Relaxed surfaces of Sc3SiSe2 (Immm)

Miller indices refer to the conventional cell with roughly a = 3.9 Å, b = 5.4 Å, c = 11.7 Å. A slab's termination, or an adsorbate's site, needn't be the most stable one. Unless it was free, the lattice is the bulk crystal's, which may come from another functional.

A (010) slab (9 Sc, 6 Se and 3 Si atoms), relaxed in RPBE:
18
Lattice="3.91 0 0 0 11.8535 0 0 0 20.3969" pbc="T T F"
Se 1.955 1.973 7.279
Se 1.955 9.88 7.279
Si 1.955 5.927 7.381
Sc 0 0 7.643
Sc 0 4.072 7.56
Sc 0 7.781 7.56
Si 0 0 10.198
Sc 1.955 1.835 10.198
Se 0 3.899 10.198
Sc 1.955 5.927 10.198
Se 0 7.955 10.198
Sc 1.955 10.018 10.198
Sc 0 0 12.754
Sc 0 4.072 12.836
Sc 0 7.781 12.836
Si 1.955 5.927 13.016
Se 1.955 1.973 13.118
Se 1.955 9.88 13.118

A (010) slab with N added as an adsorbate (1 N, 18 Sc, 12 Se and 6 Si atoms), relaxed in RPBE with the first 24 atoms held:
37
Lattice="7.82 0 0 0 11.8535 0 0 0 20.3969" pbc="T T F"
Se 1.955 1.973 6.029
Se 5.865 1.973 6.029
Se 1.955 9.88 6.029
Se 5.865 9.88 6.029
Si 1.955 5.927 6.131
Si 5.865 5.927 6.131
Sc 0 4.072 6.31
Sc 3.91 4.072 6.31
Sc 0 7.781 6.31
Sc 3.91 7.781 6.31
Sc 0 0 6.393
Sc 3.91 0 6.393
Si 0 0 8.948
Si 3.91 0 8.948
Sc 1.955 1.835 8.948
Sc 5.865 1.835 8.948
Se 0 3.899 8.948
Se 3.91 3.899 8.948
Sc 1.955 5.927 8.948
Sc 5.865 5.927 8.948
Se 0 7.955 8.948
Se 3.91 7.955 8.948
Sc 1.955 10.018 8.948
Sc 5.865 10.018 8.948
Sc 0 -0.001 11.509
Sc 3.91 0 11.501
Sc 0 3.957 11.614
Sc 3.91 4.106 11.605
Sc 3.91 7.746 11.605
Sc 0 7.896 11.614
Si 1.888 5.926 11.829
Si 5.932 5.926 11.829
Se 1.97 1.954 11.882
Se 5.85 1.954 11.882
Se 1.97 9.899 11.882
Se 5.85 9.899 11.882
N 0 5.927 12.288

A (010) slab with N added as an adsorbate (1 N, 18 Sc, 12 Se and 6 Si atoms), relaxed in RPBE with the first 24 atoms held:
37
Lattice="7.82 0 0 0 11.8535 0 0 0 20.3969" pbc="T T F"
Se 1.955 1.973 6.029
Se 5.865 1.973 6.029
Se 1.955 9.88 6.029
Se 5.865 9.88 6.029
Si 1.955 5.927 6.131
Si 5.865 5.927 6.131
Sc 0 4.072 6.31
Sc 3.91 4.072 6.31
Sc 0 7.781 6.31
Sc 3.91 7.781 6.31
Sc 0 0 6.393
Sc 3.91 0 6.393
Si 0 0 8.948
Si 3.91 0 8.948
Sc 1.955 1.835 8.948
Sc 5.865 1.835 8.948
Se 0 3.899 8.948
Se 3.91 3.899 8.948
Sc 1.955 5.927 8.948
Sc 5.865 5.927 8.948
Se 0 7.955 8.948
Se 3.91 7.955 8.948
Sc 1.955 10.018 8.948
Sc 5.865 10.018 8.948
Sc 0.002 0 11.508
Sc 3.904 0 11.512
Sc 3.951 3.938 11.572
Si 5.66 5.927 11.631
Sc 3.951 7.915 11.572
Sc 0.003 4.228 11.731
Sc 0.003 7.625 11.731
Si 2.153 5.927 11.825
Se 5.878 1.945 11.886
Se 1.939 1.961 11.876
Se 1.939 9.892 11.876
Se 5.878 9.908 11.886
N 0.552 5.927 12.659

A (103) slab with N added as an adsorbate (1 N, 9 Sc, 6 Se and 3 Si atoms), relaxed in RPBE with the first 12 atoms held:
19
Lattice="5.4969 0 0 -2.7485 8.3381 0 0 0 20.6542" pbc="T T F"
Se 2.748 0.03 6.154
Si 0 2.861 6.173
Se 2.748 5.642 6.222
Sc 2.748 2.842 6.424
Sc 0 0.169 6.484
Sc 0 5.498 6.453
Sc 0 2.756 9.002
Si 0 0.087 9.077
Sc 2.748 0.087 9.077
Se 2.748 2.902 9.075
Se 0 5.611 9.079
Sc 2.748 5.756 9.152
Sc -0.018 0.134 11.661
Se 0.17 2.823 11.794
Se 2.725 0.182 11.93
Sc 2.914 3.184 11.877
Sc -0.325 5.638 11.903
Si 2.49 5.838 12.023
N 3.611 4.751 12.886

A (103) slab (9 Sc, 6 Se and 3 Si atoms), relaxed in RPBE with the first 12 atoms held:
18
Lattice="5.4969 0 0 -2.7485 8.3381 0 0 0 20.6542" pbc="T T F"
Se 2.748 0.03 6.154
Si 0 2.861 6.173
Se 2.748 5.642 6.222
Sc 2.748 2.842 6.424
Sc 0 0.169 6.484
Sc 0 5.498 6.453
Sc 0 2.756 9.002
Si 0 0.087 9.077
Sc 2.748 0.087 9.077
Se 2.748 2.902 9.075
Se 0 5.611 9.079
Sc 2.748 5.756 9.152
Sc 0.006 0.008 11.669
Sc 2.754 3.017 11.702
Sc 0.008 5.672 11.727
Se 0.005 2.874 11.935
Se 2.755 0.146 11.996
Si 2.754 5.655 11.973
